Relaxed structures from a DFT study of N on O's site next to W on Hf's site in HfZrO4 (Pc); polar orthorhombic phase, Hf and Zr in alternate (001) planes, at a 3-fold site of O

They can include metastable forms, forms that only their symmetry keeps from distorting, and reference structures, such as a clean host or a free molecule. Many lattices were held, and may come from another functional. Learned potentials proposed many of the starting structures, and made any amorphous part.

A supercell with the defect (15 Hf, 1 N, 63 O, 1 W and 16 Zr atoms, charge +1), relaxed in r2SCAN:
96
Lattice="10.5309 0 -0.0159 -0.0154 5.0511 10.1562 5.2654 -10.1022 -0.008" pbc="T T T"
Hf 10.702 -8.917 -0.013
Hf 8.064 -6.22 -0.013
Hf 13.338 -6.212 -0.017
Hf 5.447 -3.871 0.008
Hf 10.702 -3.877 -0.008
Hf 2.806 -1.173 -0.001
O 9.316 0.191 1.238
O 6.694 -5.246 1.291
O 11.948 -5.241 1.251
O 4.055 -4.86 1.267
O 9.311 -4.852 1.26
O 1.424 -0.186 1.268
O 6.682 -0.188 1.251
O 4.049 0.198 1.253
O 5.954 -7.935 1.793
O 11.213 -7.947 1.812
O 8.582 -7.228 1.785
O 13.847 -7.214 1.799
O 5.975 -2.87 1.8
O 11.216 -2.884 1.806
O 3.329 -2.165 1.822
O 8.573 -2.157 1.815
Zr 5.09 -6.241 2.54
Zr 10.358 -6.242 2.528
Zr 7.744 -3.859 2.54
Zr 12.998 -3.866 2.526
Zr 5.115 -1.166 2.484
Zr 10.367 -1.179 2.523
Zr 2.47 1.184 2.542
Zr 7.739 1.181 2.527
O 11.735 -5.243 3.811
O 3.836 -4.877 3.834
O 9.08 -4.899 3.815
O 1.211 -0.177 3.829
O 6.484 -0.241 3.822
O 3.851 0.125 3.822
O 9.118 0.186 3.807
O 6.356 -5.1 3.852
O 7.144 -7.868 4.327
O 9.794 -7.279 4.345
O 15.058 -7.247 4.34
O 9.774 -2.213 4.341
O 12.434 -2.846 4.351
N 4.587 -2.381 4.418
O 7.172 2.171 4.36
O 7.168 -2.932 4.481
Hf 8.083 -6.243 5.104
Hf 13.323 -6.238 5.056
Hf 10.702 -3.879 5.07
W 5.403 -3.799 5.061
Hf 2.762 -1.161 5.103
Hf 8.074 -1.167 5.084
Hf 5.437 1.152 5.07
Hf 10.688 1.178 5.062
O 11.989 -5.213 6.333
O 9.348 -4.877 6.336
O 4.139 -4.787 6.27
O 11.937 -0.179 6.326
O 4.051 0.187 6.342
O 9.301 0.193 6.328
O 6.713 -5.273 6.353
O 6.674 -0.203 6.351
O 5.893 -2.945 6.792
O 11.2 -2.872 6.875
O 8.561 -2.165 6.894
O 3.286 -2.123 6.937
O 0.681 2.16 6.895
O 5.96 2.172 6.868
O 3.333 2.874 6.896
O 8.591 2.931 6.887
Zr 10.391 -6.239 7.621
Zr 15.661 -6.227 7.589
Zr 7.751 -3.891 7.6
Zr 12.992 -3.835 7.621
Zr 5.093 -1.174 7.624
Zr 10.352 -1.178 7.619
Zr 2.465 1.184 7.631
Zr 7.732 1.202 7.612
O 14.384 -4.861 8.845
O 6.489 -5.236 8.896
O 11.748 -5.225 8.888
O 9.111 -4.862 8.884
O 6.476 -0.172 8.902
O 11.745 -0.186 8.885
O 3.858 0.19 8.895
O 9.106 0.196 8.89
O 12.42 -2.852 9.439
O 7.134 -2.834 9.375
O 4.522 -2.194 9.43
O 9.786 -2.183 9.435
O 1.901 2.189 9.449
O 7.161 2.205 9.423
O 9.803 2.869 9.436
O 4.536 2.866 9.451
Hf 5.43 -3.875 10.145
Hf 8.068 3.886 10.132

A supercell with the defect (15 Hf, 1 N, 63 O, 1 W and 16 Zr atoms, charge +1), relaxed in HSE06:
96
Lattice="10.5309 0 -0.0159 -0.0154 5.0511 10.1562 5.2654 -10.1022 -0.008" pbc="T T T"
Hf 5.446 -8.919 -0.001
Hf 10.702 -8.909 -0.002
Hf 8.062 -6.225 -0.002
Hf 13.337 -6.216 -0.007
Hf 5.448 -3.867 0.019
Hf 10.7 -3.871 0.003
Hf 2.805 -1.179 0.012
O 9.328 0.18 1.243
O 6.706 -5.233 1.3
O 11.96 -5.229 1.258
O 4.066 -4.87 1.269
O 9.323 -4.864 1.268
O 1.436 -0.172 1.276
O 6.693 -0.176 1.26
O 4.061 0.186 1.26
O 5.966 -7.917 1.781
O 11.225 -7.929 1.8
O 8.594 -7.245 1.772
O 13.86 -7.23 1.784
O 5.988 -2.852 1.788
O 11.227 -2.865 1.792
O 3.343 -2.179 1.814
O 8.586 -2.172 1.801
Zr 5.083 -6.239 2.548
Zr 10.352 -6.243 2.538
Zr 12.992 -3.863 2.536
Zr 5.114 -1.165 2.488
Zr 10.362 -1.181 2.534
Zr 7.737 1.185 2.536
Zr 7.74 -3.854 2.555
Zr 2.465 1.188 2.553
O 11.71 -5.227 3.815
O 6.326 -5.072 3.849
O 3.805 -4.9 3.827
O 9.056 -4.919 3.819
O 1.194 -0.162 3.833
O 6.468 -0.228 3.825
O 3.834 0.106 3.822
O 9.1 0.172 3.809
O 7.136 -7.855 4.315
O 12.429 -7.92 4.335
O 9.787 -7.296 4.33
O 15.05 -7.259 4.323
O 12.427 -2.833 4.337
O 9.767 -2.225 4.326
N 4.586 -2.406 4.407
O 7.164 -2.919 4.462
Hf 8.093 -6.258 5.125
Hf 13.32 -6.243 5.063
Hf 10.702 -3.871 5.084
W 5.404 -3.794 5.068
Hf 2.756 -1.163 5.115
Hf 8.072 -1.173 5.095
Hf 5.439 1.154 5.081
Hf 10.686 1.186 5.072
O 12.008 -5.199 6.341
O 9.367 -4.893 6.347
O 4.161 -4.794 6.268
O 11.95 -0.166 6.333
O 4.064 0.174 6.346
O 9.313 0.182 6.335
O 6.734 -5.265 6.362
O 6.688 -0.191 6.36
O 5.909 -2.929 6.774
O 11.213 -2.854 6.865
O 8.576 -2.184 6.881
O 3.298 -2.137 6.925
O 0.698 2.178 6.883
O 5.977 2.189 6.855
O 3.353 2.853 6.891
O 8.609 2.916 6.872
Zr 10.395 -6.243 7.64
Zr 15.662 -6.226 7.594
Zr 7.753 -3.892 7.612
Zr 12.99 -3.829 7.631
Zr 5.09 -1.175 7.633
Zr 10.348 -1.179 7.629
Zr 2.461 1.184 7.643
Zr 7.731 1.208 7.622
O 14.37 -4.873 8.842
O 6.475 -5.224 8.9
O 11.735 -5.211 8.894
O 9.097 -4.877 8.888
O 6.461 -0.16 8.906
O 11.729 -0.173 8.888
O 3.843 0.176 8.895
O 9.09 0.184 8.893
O 7.126 -2.823 9.359
O 12.41 -2.84 9.425
O 4.513 -2.206 9.413
O 9.775 -2.194 9.42
O 1.894 2.199 9.436
O 7.152 2.22 9.405
O 4.529 2.855 9.442
O 9.796 2.859 9.419
Hf 8.07 3.882 10.141

A supercell with the defect (15 Hf, 1 N, 63 O, 1 W and 16 Zr atoms, charge +1), relaxed in PBEsol:
96
Lattice="10.5309 0 -0.0159 -0.0154 5.0511 10.1562 5.2654 -10.1022 -0.008" pbc="T T T"
Hf 10.702 -8.917 -0.013
Hf 13.338 -6.212 -0.019
Hf 5.448 -3.871 0.008
Hf 10.703 -3.877 -0.009
Hf 2.807 -1.174 -0.002
O 9.315 0.191 1.246
O 6.693 -5.245 1.297
O 11.947 -5.24 1.259
O 4.053 -4.86 1.275
O 9.31 -4.853 1.267
O 1.422 -0.185 1.274
O 6.681 -0.187 1.259
O 4.047 0.198 1.26
O 5.959 -7.931 1.789
O 11.217 -7.942 1.81
O 8.586 -7.231 1.783
O 13.851 -7.216 1.798
O 5.978 -2.866 1.799
O 11.221 -2.88 1.804
O 3.333 -2.168 1.821
O 8.578 -2.16 1.812
Zr 5.087 -6.24 2.537
Zr 10.355 -6.239 2.526
Zr 7.74 -3.86 2.539
Zr 12.995 -3.867 2.526
Zr 5.11 -1.165 2.485
Zr 10.365 -1.177 2.523
Zr 2.467 1.183 2.541
Zr 7.736 1.18 2.527
O 11.738 -5.244 3.813
O 3.842 -4.869 3.842
O 9.082 -4.897 3.818
O 1.21 -0.179 3.832
O 6.482 -0.241 3.826
O 3.849 0.129 3.825
O 9.117 0.186 3.81
O 6.358 -5.104 3.853
O 7.145 -7.871 4.323
O 9.796 -7.275 4.341
O 15.059 -7.244 4.333
O 12.436 -2.851 4.346
O 9.775 -2.211 4.336
N 4.584 -2.373 4.412
O 7.174 2.167 4.356
O 7.167 -2.935 4.471
Hf 8.084 -6.244 5.103
Hf 13.326 -6.238 5.056
Hf 10.703 -3.88 5.068
W 5.404 -3.802 5.058
Hf 2.766 -1.163 5.102
Hf 8.075 -1.168 5.083
Hf 5.438 1.152 5.069
Hf 10.689 1.178 5.061
O 11.986 -5.214 6.341
O 9.346 -4.878 6.344
O 4.137 -4.79 6.278
O 11.937 -0.178 6.333
O 4.05 0.186 6.349
O 9.3 0.191 6.335
O 6.71 -5.27 6.358
O 6.673 -0.203 6.358
O 5.894 -2.943 6.787
O 11.203 -2.869 6.872
O 8.564 -2.17 6.89
O 3.289 -2.128 6.936
O 0.685 2.164 6.892
O 5.963 2.174 6.866
O 3.336 2.871 6.894
O 8.594 2.926 6.885
Zr 10.388 -6.238 7.62
Zr 15.656 -6.226 7.588
Zr 7.747 -3.893 7.6
Zr 12.988 -3.837 7.619
Zr 5.091 -1.174 7.622
Zr 10.35 -1.177 7.616
Zr 2.462 1.182 7.628
Zr 7.728 1.2 7.611
O 14.381 -4.86 8.849
O 6.486 -5.237 8.899
O 11.745 -5.226 8.892
O 9.108 -4.862 8.887
O 6.474 -0.174 8.905
O 11.742 -0.187 8.887
O 3.856 0.19 8.897
O 9.104 0.197 8.893
O 12.42 -2.854 9.433
O 7.133 -2.837 9.368
O 4.522 -2.192 9.425
O 9.785 -2.182 9.429
O 1.902 2.185 9.444
O 7.162 2.202 9.419
O 4.536 2.868 9.446
O 9.804 2.872 9.431
Hf 5.429 -3.875 10.143
Hf 8.05 -1.169 10.142
Hf 8.068 3.886 10.133

A supercell with the defect (15 Hf, 1 N, 63 O, 1 W and 16 Zr atoms, charge +1), relaxed in RPBE:
96
Lattice="10.5309 0 -0.0159 -0.0154 5.0511 10.1562 5.2654 -10.1022 -0.008" pbc="T T T"
Hf 5.447 -3.874 -0.003
O 11.932 -5.255 1.247
O 6.668 -0.2 1.247
O 9.301 0.204 1.236
O 6.678 -5.26 1.285
O 4.039 -4.849 1.266
O 9.295 -4.84 1.255
O 1.408 -0.201 1.263
O 4.034 0.208 1.251
O 11.201 -7.96 1.833
O 5.944 -7.948 1.811
O 8.571 -7.216 1.806
O 13.835 -7.201 1.822
O 5.963 -2.883 1.818
O 11.206 -2.898 1.827
O 3.318 -2.155 1.843
O 8.561 -2.146 1.836
Zr 5.091 -6.24 2.528
Zr 10.357 -6.238 2.515
Zr 7.74 -3.865 2.526
Zr 12.994 -3.871 2.515
Zr 5.111 -1.167 2.478
Zr 10.363 -1.176 2.512
Zr 2.467 1.177 2.531
Zr 7.735 1.176 2.516
O 11.756 -5.261 3.799
O 6.383 -5.129 3.844
O 9.099 -4.878 3.803
O 3.866 -4.847 3.834
O 6.494 -0.257 3.812
O 1.222 -0.197 3.818
O 3.863 0.144 3.813
O 9.129 0.201 3.797
O 7.165 -7.895 4.342
O 9.813 -7.25 4.361
O 15.08 -7.224 4.354
O 12.454 -2.871 4.365
N 4.6 -2.35 4.43
O 9.792 -2.192 4.357
O 7.193 2.148 4.377
O 7.181 -2.954 4.492
Hf 13.328 -6.235 5.047
Hf 8.077 -6.235 5.086
Hf 10.703 -3.883 5.057
W 5.403 -3.802 5.05
Hf 2.767 -1.162 5.091
Hf 8.074 -1.165 5.074
Hf 5.436 1.153 5.058
Hf 10.69 1.175 5.051
O 6.688 -5.28 6.344
O 11.967 -5.229 6.328
O 9.326 -4.862 6.331
O 4.113 -4.776 6.272
O 6.657 -0.214 6.346
O 11.922 -0.192 6.321
O 4.035 0.2 6.338
O 9.284 0.205 6.324
O 5.88 -2.954 6.812
O 11.186 -2.887 6.894
O 8.547 -2.152 6.914
O 0.666 2.148 6.916
O 5.944 2.159 6.889
O 3.314 2.89 6.912
O 8.576 2.942 6.906
O 3.273 -2.113 6.956
Zr 10.383 -6.233 7.606
Zr 15.654 -6.223 7.577
Zr 7.745 -3.895 7.587
Zr 12.988 -3.842 7.607
Zr 5.089 -1.17 7.611
Zr 10.35 -1.174 7.606
Zr 2.461 1.181 7.618
Zr 7.726 1.198 7.601
O 14.394 -4.845 8.837
O 6.499 -5.254 8.884
O 11.758 -5.243 8.877
O 9.121 -4.846 8.874
O 6.486 -0.19 8.89
O 11.755 -0.204 8.874
O 3.867 0.206 8.886
O 9.117 0.212 8.879
O 7.154 -2.859 9.39
O 4.543 -2.172 9.445
O 7.182 2.179 9.441
O 12.441 -2.878 9.454
O 9.807 -2.162 9.451
O 1.921 2.164 9.466
O 4.554 2.887 9.463
O 9.823 2.892 9.452
Hf 5.429 -3.879 10.134
Hf 10.687 -3.871 10.132
Hf 8.05 -1.169 10.132
Hf 13.324 -1.162 10.128
Hf 10.687 1.172 10.136
Hf 2.793 3.878 10.145
Hf 8.068 3.887 10.123
